Relaxed point defects in La3AsN2 (Pmmn)

Each is one defect in a periodic cell, named by the atoms that it adds and removes. Nearby atoms may have rearranged, and its site needn't be the most stable one. Unless it was free, the lattice is the bulk crystal's, which may come from another functional.

La in place of one N atom (As8La25N15, charge -4), loosely relaxed in r2SCAN:
48
Lattice="-8.2852 0 5.3745 8.2852 0 5.3745 0 12.557 0" pbc="T T T"
La -1.443 11.706 1.076
N 1.038 5.655 1.213
La 1.048 3.303 1.334
La -1.039 7.006 1.331
La 1.003 0.498 1.434
As 1.032 9.621 1.406
As -5.162 3.191 3.833
La -5.166 9.355 3.922
La -2.878 0.695 4.024
La 4.941 0.693 4.028
La 1.038 5.639 4.047
La 3.09 9.462 4.034
As -0.99 3.231 4.098
As 3.076 3.242 4.128
La -3.119 5.641 4.068
La 5.197 5.643 4.082
La -1.007 9.47 4.059
N -5.005 11.816 4.064
N -1.039 6.993 4.226
N 3.121 6.998 4.224
La 1.044 0.643 4.321
N -5.195 6.988 4.278
N -1.012 11.806 4.402
N 3.091 11.796 4.396
N 5.031 0.745 6.435
N -2.962 0.761 6.421
N -3.18 5.557 6.504
N 1.034 5.572 6.544
N 5.256 5.568 6.515
La -4.807 11.765 6.48
La -1.05 6.816 6.633
La 3.123 6.829 6.64
N 1.04 0.716 6.668
La 5.372 3.113 6.743
La -5.169 6.988 6.706
La -3.312 3.122 6.755
As -3.051 9.335 6.785
As 1.04 9.341 6.84
As 5.111 9.315 6.842
La -1.042 11.922 6.843
La 3.103 11.898 6.847
La 1.043 3.213 6.855
As -1.048 3.186 9.211
La -1.034 9.348 9.235
La 1.049 0.608 9.447
N -1.229 11.791 9.449
La 1.034 5.715 9.458
N -1.018 6.999 9.652

La in place of one N atom (As8La25N15, charge +3, atomic moments summing to 0.6 μB), loosely relaxed in r2SCAN:
48
Lattice="-8.2852 0 5.3745 8.2852 0 5.3745 0 12.557 0" pbc="T T T"
La 1.064 3.756 0.945
N 1.04 5.918 1.035
La -1.334 11.658 1.21
La -1.113 7.011 1.338
La 1.017 1.038 1.631
As 1.038 9.667 1.708
As -0.848 2.925 3.417
As 2.913 2.923 3.408
As -5.18 3.2 3.82
La -5.14 9.381 3.855
La 1.035 5.598 4.017
La -3.171 5.657 4.039
La 5.24 5.664 4.036
La -2.95 0.617 4.097
La 5.021 0.607 4.096
La -1.039 9.418 4.114
La 3.072 9.418 4.12
N -1.045 6.927 4.215
N 3.116 6.928 4.214
N -5.126 7.087 4.267
N -5.085 11.817 4.251
N -1.045 11.757 4.483
N 3.115 11.756 4.489
La 1.037 0.457 4.564
N -3.143 5.53 6.447
N 1.035 5.474 6.408
N 5.216 5.528 6.443
N -3.053 0.682 6.516
N 5.135 0.677 6.512
La -1.053 6.764 6.593
La 3.129 6.76 6.594
La -4.885 11.68 6.585
La -5.098 7.019 6.707
La -3.176 3.104 6.775
La 5.285 3.102 6.757
N 1.039 0.67 6.885
As -3.053 9.37 6.881
As 5.125 9.357 6.898
La -1.11 11.901 6.907
La 3.187 11.902 6.911
La 1.044 3.189 6.985
As 1.037 9.287 6.973
As -1.037 3.204 9.196
La -1.106 9.377 9.222
La 1.034 6.059 9.28
La 1.036 0.591 9.428
N -1.089 7.088 9.645
N -1.134 11.811 9.625

La in place of one N atom (As8La25N15, charge +1, atomic moments summing to 0.4 μB), relaxed in r2SCAN:
48
Lattice="-8.2852 0 5.3745 8.2852 0 5.3745 0 12.557 0" pbc="T T T"
La 1.056 3.667 1.01
N 1.04 5.851 1.054
La -1.311 11.7 1.194
La -1.1 7.014 1.337
La 1.039 0.877 1.62
As 1.034 9.642 1.638
As -0.881 2.974 3.468
As 2.958 2.986 3.485
As -5.169 3.203 3.834
La -5.128 9.377 3.86
La -3.163 5.649 4.045
La 1.035 5.593 4.03
La 5.231 5.66 4.044
La -2.94 0.61 4.097
La 5.005 0.6 4.094
La -1.015 9.442 4.123
La 3.064 9.442 4.119
N -1.045 6.925 4.209
N 3.114 6.929 4.209
N -5.061 11.804 4.199
N -5.133 7.065 4.267
La 1.034 0.505 4.504
N -1.039 11.767 4.503
N 3.107 11.765 4.502
N -3.137 5.537 6.448
N 1.035 5.477 6.418
N 5.208 5.54 6.448
N -3.056 0.697 6.515
N 5.126 0.696 6.51
La -1.048 6.789 6.59
La 3.119 6.789 6.591
La -4.905 11.698 6.566
La -5.111 7.019 6.708
N 1.036 0.697 6.807
La -3.195 3.109 6.773
La 5.291 3.108 6.751
As -3.066 9.373 6.847
As 1.036 9.288 6.932
As 5.138 9.37 6.855
La -1.086 11.913 6.924
La 3.158 11.913 6.926
La 1.048 3.172 7.001
As -1.046 3.212 9.2
La -1.107 9.377 9.233
La 1.033 6.011 9.311
La 1.033 0.611 9.519
N -1.081 7.068 9.646
N -1.156 11.803 9.574

La in place of one N atom (As8La25N15, charge -1, atomic moments summing to 0.4 μB), loosely relaxed in r2SCAN:
48
Lattice="-8.2852 0 5.3745 8.2852 0 5.3745 0 12.557 0" pbc="T T T"
N 1.038 5.817 0.996
La -1.071 6.968 1.299
La -1.092 11.843 1.353
As 1.034 9.468 1.53
La 1.036 1.28 1.998
As -0.931 3.048 3.723
As 2.992 3.046 3.736
As -5.173 3.224 3.687
La -3.139 5.617 4.037
La 1.036 5.58 3.99
La 5.213 5.628 4.035
La -5.095 9.425 3.985
La -1.045 9.382 4.014
La 3.097 9.382 4.013
La -3.039 0.597 4.143
La 5.104 0.587 4.14
N -1.045 6.919 4.217
N 3.117 6.921 4.214
N -5.115 7.061 4.244
N -5.137 11.844 4.248
La 1.033 0.352 4.538
N -1.126 11.696 4.457
N 3.193 11.695 4.456
La -7.232 3.66 5.976
N -3.158 5.51 6.434
N 1.039 5.545 6.409
N 5.226 5.515 6.43
N -3.101 0.684 6.542
N 5.172 0.682 6.535
La -1.069 6.82 6.588
La 3.144 6.825 6.587
La -5.143 6.972 6.664
La -5.125 11.846 6.721
La -3.249 3.088 6.808
La 5.339 3.084 6.773
La 1.044 3.155 6.798
La -1.163 11.825 6.844
La 3.235 11.822 6.845
N 1.04 0.638 6.895
As -3.132 9.398 6.881
As 5.207 9.401 6.877
As 1.034 9.285 7.032
As -1.034 3.228 9.07
La 1.033 6.091 9.189
La 1.031 0.528 9.351
La -1.128 9.425 9.365
N -1.098 7.063 9.626
N -1.081 11.844 9.623

La in place of one As atom (As7La25N16, charge +2), loosely relaxed in r2SCAN:
48
Lattice="-8.2852 0 5.3745 8.2852 0 5.3745 0 12.557 0" pbc="T T T"
N 1.014 5.651 1.13
N 0.974 0.685 1.169
La 0.983 3.166 1.276
La -1.148 6.839 1.335
La -1.129 11.996 1.44
As 3.13 3.024 3.479
La -4.916 9.29 3.532
As -1.096 3.082 3.782
As -5.187 3.095 3.916
La 1.01 5.557 3.996
La -3.122 5.706 4.041
La 0.952 0.653 4.107
La 5.201 5.576 4.076
La -0.965 9.398 4.079
La -3.174 0.445 4.156
La 5.258 0.627 4.188
N 3.099 6.901 4.197
N -1.039 6.964 4.19
La 3.079 9.43 4.16
N -5.178 7.096 4.297
N -1.106 11.836 4.289
N 3.14 11.902 4.337
N -5.479 11.507 4.605
La -6.68 9.898 5.743
N -2.999 0.758 6.447
N 1.025 5.474 6.439
N -3.05 5.574 6.444
N 0.999 0.749 6.5
N 5.139 0.736 6.522
N 5.139 5.495 6.477
La -0.971 6.835 6.632
La 3.041 6.786 6.575
La -2.955 3.159 6.686
As 0.977 9.394 6.676
As 5.372 9.415 6.707
La -1.013 11.937 6.713
La 3.039 12.007 6.656
La -5.039 6.788 6.764
As -3.472 9.513 6.84
La 1.041 3.125 6.944
La 5.166 3.114 6.916
La -5.081 12.403 7.045
As -1.018 3.133 9.236
La -1.324 9.37 9.204
La 1.012 0.542 9.519
La 1.033 5.805 9.486
N -1.069 7.029 9.647
N -0.943 11.721 9.762

La in place of one As atom (As7La25N16, charge +4, atomic moments summing to 0.7 μB), loosely relaxed in r2SCAN:
48
Lattice="-8.2852 0 5.3745 8.2852 0 5.3745 0 12.557 0" pbc="T T T"
N 1.033 0.738 1.164
N 1.037 5.612 1.153
La -1.116 6.802 1.432
La -1.071 12.045 1.424
La 1.049 3.189 1.483
As -1.06 3.093 3.818
As 3.119 3.098 3.82
As -5.168 3.141 3.87
La -4.218 9.25 4.032
La -3.097 5.594 4.148
La 1.032 5.619 4.139
La 5.17 5.596 4.148
La -0.763 9.422 4.128
La 2.811 9.419 4.101
La -3.02 0.604 4.173
La 5.087 0.602 4.173
La 1.035 0.664 4.182
N -1.032 7.009 4.211
N 3.105 7.01 4.206
N -5.496 11.486 4.242
N -1.029 11.84 4.235
N 3.099 11.83 4.23
N -5.115 7.098 4.261
N -3.107 0.686 6.525
N 5.178 0.681 6.526
N 1.039 5.56 6.538
N 1.035 0.717 6.604
N -3.096 5.53 6.559
N 5.167 5.53 6.558
La -1.015 6.869 6.739
La 3.088 6.879 6.732
La -5.098 6.804 6.802
As -3.319 9.434 6.795
As 1.038 9.397 6.833
As 5.407 9.429 6.816
La -0.983 11.932 6.82
La 3.05 11.927 6.813
La -5.145 12.049 6.791
La -3.061 3.123 6.856
La 5.167 3.122 6.853
La 1.046 3.17 6.879
As -1.067 3.135 9.252
La -2.021 9.252 9.406
La 1.031 0.849 9.545
La 1.033 5.768 9.528
N -1.107 7.109 9.639
N -0.732 11.484 9.621
La 1.028 9.982 9.792

La in place of one As atom (As7La25N16, charge +6), relaxed in r2SCAN:
48
Lattice="-8.2852 0 5.3745 8.2852 0 5.3745 0 12.557 0" pbc="T T T"
N 1.038 5.64 1.245
N 1.038 0.718 1.264
La -1.151 11.993 1.442
La -1.164 6.883 1.459
La 1.043 3.185 1.654
As -5.138 3.124 3.846
La -4.261 9.2 3.806
N -1.074 7.112 3.944
N 3.14 7.109 3.946
N -1.061 11.753 3.915
N 3.123 11.76 3.914
As -1.015 3.101 3.978
As 3.074 3.11 3.976
La 1.027 0.535 4.128
La 1.031 5.748 4.097
N -5.128 7.071 4.051
N -5.533 11.481 4.099
La -2.956 0.636 4.238
La 5.021 0.642 4.238
La -3.045 5.577 4.202
La 5.117 5.583 4.203
La -0.94 9.433 4.505
La 2.997 9.434 4.486
N 1.037 5.549 6.518
N -3.085 0.695 6.626
N 1.034 0.714 6.578
N 5.154 0.698 6.624
N -3.111 5.541 6.635
N 5.183 5.542 6.633
As -3.249 9.438 6.552
As 5.312 9.443 6.559
La 1.053 3.147 6.744
La -5.049 6.883 6.834
As 1.041 9.398 6.806
La -5.064 11.985 6.817
La -3.125 3.127 6.912
La 5.242 3.128 6.923
La -0.981 6.71 6.892
La 3.052 6.711 6.895
La -0.939 12.068 7.015
La 3.008 12.07 7.017
As -1.089 3.129 9.232
La -1.975 9.202 9.182
N -1.088 7.085 9.418
N -0.687 11.476 9.47
La 1.033 5.631 9.641
La 1.029 0.951 9.685
La 1.032 10.029 9.757

La in place of one As atom (As7La25N16, charge -2), loosely relaxed in r2SCAN:
48
Lattice="-8.2852 0 5.3745 8.2852 0 5.3745 0 12.557 0" pbc="T T T"
N 1.106 5.501 1.046
N 1.088 0.439 1.202
La 1.139 3.129 1.212
La 0.708 10.096 1.256
La -1.061 6.669 1.365
La -1.31 12.288 1.443
As -1.032 3.103 3.43
As 3.07 3.14 3.786
La 1.068 0.503 3.94
As -5.253 3.126 3.883
La -5.034 9.429 3.885
N -5.057 11.849 3.945
La 5.146 0.532 3.992
La 1.054 5.676 4.035
La 5.175 5.724 4.042
La 2.999 9.424 3.986
La -3.1 5.568 4.085
La -0.968 9.435 4.101
La -3.17 0.735 4.164
N -5.113 6.963 4.214
N 3.171 11.822 4.236
N -1.064 6.87 4.304
N 3.15 6.963 4.269
N -1.112 11.955 4.342
N 4.997 0.825 6.444
N 1.038 0.744 6.493
N -3.086 5.49 6.515
N 1.057 5.524 6.496
N 5.127 5.575 6.469
N -3.092 0.768 6.611
La -5.127 6.859 6.64
La -1.016 6.871 6.628
La 3.095 6.898 6.644
La -0.992 11.965 6.633
La 5.049 3.168 6.659
La -5.03 11.825 6.657
La 3.066 11.949 6.689
La 1.063 3.081 6.834
As -3.126 9.374 6.756
As 1.079 9.401 6.858
As 5.625 9.426 6.868
La -3.081 3.14 6.975
As -0.999 3.083 9.316
La -1.265 9.381 9.277
La 1.051 5.787 9.382
La 1.035 0.366 9.487
N -1.056 6.996 9.692
N -1.058 11.75 9.796

La in place of one As atom (As7La25N16, charge +3, atomic moments summing to 0.5 μB), relaxed in r2SCAN:
48
Lattice="-8.2852 0 5.3745 8.2852 0 5.3745 0 12.557 0" pbc="T T T"
N 1.035 0.754 1.133
N 1.038 5.591 1.124
La -1.076 6.811 1.425
La -1.039 12.04 1.422
La 1.054 3.184 1.47
As -1.057 3.097 3.818
As 3.119 3.097 3.819
As -5.167 3.145 3.879
La -0.733 9.419 4.043
La 2.758 9.418 4.014
La -3.101 5.605 4.145
La 5.173 5.605 4.146
La -4.207 9.262 4.094
La 6.231 9.264 4.096
La -3.033 0.595 4.168
La 5.1 0.595 4.17
La 1.033 0.656 4.207
La 1.035 5.627 4.163
N -1.027 7.003 4.231
N 3.106 7.012 4.226
N -5.114 7.097 4.268
N -5.487 11.489 4.254
N -1.033 11.842 4.265
N 3.105 11.83 4.258
N -3.109 0.681 6.516
N 5.181 0.679 6.519
N 1.036 0.71 6.619
N -3.095 5.53 6.557
N 5.174 5.533 6.558
N 1.04 5.565 6.562
La -1.029 6.918 6.725
La 3.103 6.923 6.723
La -3.061 3.125 6.849
La 5.17 3.125 6.848
La -5.131 6.806 6.798
As -3.313 9.428 6.848
As 1.044 9.387 6.804
La -1.004 11.885 6.793
La 3.07 11.879 6.79
La -5.177 12.04 6.791
La 1.053 3.175 6.879
As 5.402 9.428 6.879
As -1.061 3.142 9.255
La 1.033 0.835 9.511
La 1.035 5.776 9.499
N -1.109 7.115 9.645
N -0.752 11.486 9.632
La 1.021 9.967 9.785

La in place of one As atom (As7La25N16, charge +5, atomic moments summing to 0.3 μB), loosely relaxed in r2SCAN:
48
Lattice="-8.2852 0 5.3745 8.2852 0 5.3745 0 12.557 0" pbc="T T T"
N 1.034 5.609 1.241
N 1.031 0.722 1.258
La -1.129 6.926 1.474
La -1.122 11.932 1.484
La 1.053 3.186 1.665
As -5.147 3.131 3.845
La -4.253 9.215 3.806
N 3.151 7.087 3.948
N -1.075 11.788 3.949
N 3.147 11.784 3.942
As -1.018 3.107 3.993
As 3.077 3.11 3.998
N -5.127 7.08 4.032
N -1.073 7.082 3.953
La 1.036 0.543 4.128
La 1.037 5.739 4.101
N -5.518 11.492 4.089
La -3.066 5.588 4.202
La 5.135 5.584 4.199
La -2.999 0.623 4.252
La 5.062 0.628 4.253
La -0.859 9.427 4.422
La 2.92 9.429 4.418
N 1.037 5.547 6.519
As -3.18 9.434 6.514
As 5.251 9.432 6.531
N -3.105 0.689 6.64
N 1.034 0.708 6.57
N 5.178 0.686 6.641
N -3.126 5.547 6.639
N 5.206 5.546 6.637
La 1.051 3.143 6.762
La -5.085 6.922 6.843
As 1.035 9.395 6.806
La -3.138 3.125 6.923
La 5.24 3.126 6.924
La -0.992 6.728 6.887
La 3.07 6.723 6.885
La -5.098 11.941 6.852
La -0.954 12.051 6.993
La 3.021 12.054 6.995
As -1.08 3.132 9.231
La -1.99 9.215 9.186
N -1.094 7.093 9.406
N -0.717 11.492 9.462
La 1.035 5.653 9.635
La 1.03 0.935 9.682
La 1.023 10.051 9.787

La in place of one As atom (As7La25N16, charge -1, atomic moments summing to 0.4 μB), loosely relaxed in r2SCAN:
48
Lattice="-8.2852 0 5.3745 8.2852 0 5.3745 0 12.557 0" pbc="T T T"
N 1.105 5.526 1.078
N 1.086 0.369 1.212
La 1.138 3.16 1.219
La 0.779 10.144 1.244
La -1.091 6.709 1.336
La -1.336 12.289 1.464
As -1.04 3.072 3.397
As 3.094 3.119 3.764
As -5.253 3.139 3.906
La -5.103 9.428 3.902
N -5.063 11.854 3.945
La 1.07 0.523 3.957
La 5.144 0.519 3.994
La 1.062 5.617 4.044
La 5.158 5.733 4.021
La 2.963 9.437 4.009
La -3.087 5.571 4.068
La -3.168 0.73 4.166
N -5.096 6.951 4.187
N 3.108 6.961 4.235
La -1.079 9.433 4.159
N 3.161 11.816 4.227
N -1.036 6.889 4.275
N -1.112 11.939 4.354
N 4.987 0.831 6.424
N 5.13 5.585 6.447
N 1.049 0.756 6.486
N -3.079 5.492 6.493
N 1.07 5.502 6.49
N -3.079 0.762 6.606
La 5.05 3.171 6.647
La -0.994 6.842 6.626
La -5.097 6.871 6.617
La 3.097 6.903 6.635
La -4.992 11.814 6.662
La -0.967 11.985 6.655
La 3.07 11.951 6.705
As -3.089 9.367 6.783
As 1.068 9.398 6.841
La 1.082 3.077 6.893
As 5.583 9.434 6.87
La -3.071 3.139 6.953
As -1.003 3.082 9.309
La -1.244 9.379 9.273
La 1.05 5.808 9.404
La 1.038 0.379 9.515
N -1.077 6.983 9.659
N -1.037 11.746 9.827
